Relaxed surfaces of LaAsO3 (P21/m)

Miller indices refer to the conventional cell with roughly a = 4.4 Å, b = 5.3 Å, c = 6.2 Å, beta = 105.5°. A slab's termination, or an adsorbate's site, needn't be the most stable one. Unless it was free, the lattice is the bulk crystal's, which may come from another functional.

A (11-1) slab with H added as an adsorbate (6 As, 1 H, 6 La and 18 O atoms, net moment 1 μB), relaxed in r2SCAN with the first 19 atoms held:
31
Lattice="6.6095 0 0 1.8617 6.6776 0 0 0 24.3065" pbc="T T F"
O 5.568 6.015 6.702
As 6.652 4.633 6.931
O 0.83 0.915 7.227
O 3.005 2.867 7.154
La 4.885 1.325 7.559
O 5.558 3.72 8.02
As 1.766 2.105 8.143
La 3.601 5.353 8.099
O 7.645 5.357 8.226
O 2.876 0.927 8.939
O 5.58 1.575 9.839
O 2.729 3.648 10.257
As 0.096 0.305 10.37
La 6.811 3.82 10.409
O 4.796 5.374 10.378
La 3.522 1.055 11.398
As 3.628 4.571 11.437
O 7.398 6.179 11.428
O 0.995 1.228 11.55
O 4.747 3.308 11.984
O 7.433 3.965 12.895
O 4.542 6.177 13.564
O 4.747 1.154 13.691
As 1.935 2.773 13.663
La 2.011 6.205 13.699
La 5.422 3.554 14.286
O 2.883 3.954 14.584
O 0.701 1.998 14.651
As 3.738 0.291 14.858
O 6.622 5.587 15.152
H 4.314 1.332 16.102

A (11-1) slab with H added as an adsorbate (6 As, 1 H, 6 La and 18 O atoms, net moment 1 μB), relaxed in r2SCAN with the first 19 atoms held:
31
Lattice="6.6095 0 0 1.8617 6.6776 0 0 0 24.3065" pbc="T T F"
O 5.568 6.015 6.702
As 6.652 4.633 6.931
O 0.83 0.915 7.227
O 3.005 2.867 7.154
La 4.885 1.325 7.559
O 5.558 3.72 8.02
As 1.766 2.105 8.143
La 3.601 5.353 8.099
O 7.645 5.357 8.226
O 2.876 0.927 8.939
O 5.58 1.575 9.839
O 2.729 3.648 10.257
As 0.096 0.305 10.37
La 6.811 3.82 10.409
O 4.796 5.374 10.378
La 3.522 1.055 11.398
As 3.628 4.571 11.437
O 7.398 6.179 11.428
O 0.995 1.228 11.55
O 4.872 3.288 11.888
O 7.433 3.928 12.934
As 1.883 2.691 13.636
La 1.931 6.192 13.644
O 4.629 1.073 13.765
O 4.427 5.99 13.854
La 5.353 3.514 14.169
O 0.58 1.96 14.617
As 3.662 0.155 14.98
O 2.655 3.756 15.043
O 6.658 5.483 15.143
H 2.144 3.576 15.845

A (11-1) slab with H added as an adsorbate (6 As, 1 H, 6 La and 18 O atoms, net moment 1 μB), relaxed in r2SCAN with the first 19 atoms held:
31
Lattice="6.6095 0 0 1.8617 6.6776 0 0 0 24.3065" pbc="T T F"
O 5.568 6.015 6.702
As 6.652 4.633 6.931
O 0.83 0.915 7.227
O 3.005 2.867 7.154
La 4.885 1.325 7.559
O 5.558 3.72 8.02
As 1.766 2.105 8.143
La 3.601 5.353 8.099
O 7.645 5.357 8.226
O 2.876 0.927 8.939
O 5.58 1.575 9.839
O 2.729 3.648 10.257
As 0.096 0.305 10.37
La 6.811 3.82 10.409
O 4.796 5.374 10.378
La 3.522 1.055 11.398
As 3.628 4.571 11.437
O 7.398 6.179 11.428
O 0.995 1.228 11.55
O 4.759 3.306 11.974
O 7.446 3.949 12.885
O 4.566 6.247 13.488
As 1.973 2.775 13.641
La 1.989 6.21 13.714
O 4.799 1.156 13.798
La 5.45 3.502 14.257
O 0.764 1.982 14.647
O 2.91 3.958 14.564
As 3.626 0.169 14.859
O 6.613 5.54 15.11
H 4.355 6.306 15.965

A (11-1) slab (6 As, 6 La and 18 O atoms), relaxed in r2SCAN with the first 19 atoms held:
30
Lattice="6.6095 0 0 1.8617 6.6776 0 0 0 24.3065" pbc="T T F"
O 5.568 6.015 6.702
As 6.652 4.633 6.931
O 0.83 0.915 7.227
O 3.005 2.867 7.154
La 4.885 1.325 7.559
O 5.558 3.72 8.02
As 1.766 2.105 8.143
La 3.601 5.353 8.099
O 7.645 5.357 8.226
O 2.876 0.927 8.939
O 5.58 1.575 9.839
O 2.729 3.648 10.257
As 0.096 0.305 10.37
La 6.811 3.82 10.409
O 4.796 5.374 10.378
La 3.522 1.055 11.398
As 3.628 4.571 11.437
O 7.398 6.179 11.428
O 0.995 1.228 11.55
O 4.754 3.303 11.969
O 7.457 3.947 12.869
O 4.553 6.199 13.578
As 1.96 2.774 13.664
La 1.986 6.205 13.706
O 4.777 1.157 13.782
La 5.451 3.553 14.248
O 2.896 3.967 14.579
O 0.721 2.012 14.655
As 3.684 0.244 14.873
O 6.631 5.541 15.103

A (11-1) slab (6 As, 6 La and 18 O atoms), relaxed in HSE06+D4 with the first 19 atoms held:
30
Lattice="6.6095 0 0 1.8617 6.6776 0 0 0 24.3065" pbc="T T F"
O 5.568 6.015 6.702
As 6.652 4.633 6.931
O 0.83 0.915 7.227
O 3.005 2.867 7.154
La 4.885 1.325 7.559
O 5.558 3.72 8.02
As 1.766 2.105 8.143
La 3.601 5.353 8.099
O 7.645 5.357 8.226
O 2.876 0.927 8.939
O 5.58 1.575 9.839
O 2.729 3.648 10.257
As 0.096 0.305 10.37
La 6.811 3.82 10.409
O 4.796 5.374 10.378
La 3.522 1.055 11.398
As 3.628 4.571 11.437
O 7.398 6.179 11.428
O 0.995 1.228 11.55
O 4.754 3.309 11.957
O 7.462 3.941 12.83
O 4.546 6.235 13.497
As 1.968 2.779 13.614
La 1.984 6.201 13.655
O 4.785 1.158 13.755
La 5.471 3.531 14.197
O 2.901 3.97 14.517
O 0.735 2.018 14.599
As 3.67 0.241 14.805
O 6.6 5.535 15.027

A (11-1) slab with H added as an adsorbate (6 As, 1 H, 6 La and 18 O atoms, net moment 1 μB), relaxed in HSE06+D4 with the first 19 atoms held:
31
Lattice="6.6095 0 0 1.8617 6.6776 0 0 0 24.3065" pbc="T T F"
O 5.568 6.015 6.702
As 6.652 4.633 6.931
O 0.83 0.915 7.227
O 3.005 2.867 7.154
La 4.885 1.325 7.559
O 5.558 3.72 8.02
As 1.766 2.105 8.143
La 3.601 5.353 8.099
O 7.645 5.357 8.226
O 2.876 0.927 8.939
O 5.58 1.575 9.839
O 2.729 3.648 10.257
As 0.096 0.305 10.37
La 6.811 3.82 10.409
O 4.796 5.374 10.378
La 3.522 1.055 11.398
As 3.628 4.571 11.437
O 7.398 6.179 11.428
O 0.995 1.228 11.55
O 4.88 3.303 11.869
O 7.45 3.931 12.9
As 1.904 2.687 13.568
La 1.942 6.204 13.59
O 4.635 1.083 13.717
O 4.441 5.987 13.779
La 5.393 3.507 14.118
O 0.6 1.949 14.54
As 3.659 0.157 14.904
O 2.688 3.692 14.984
O 6.657 5.497 15.077
H 2.203 3.462 15.787
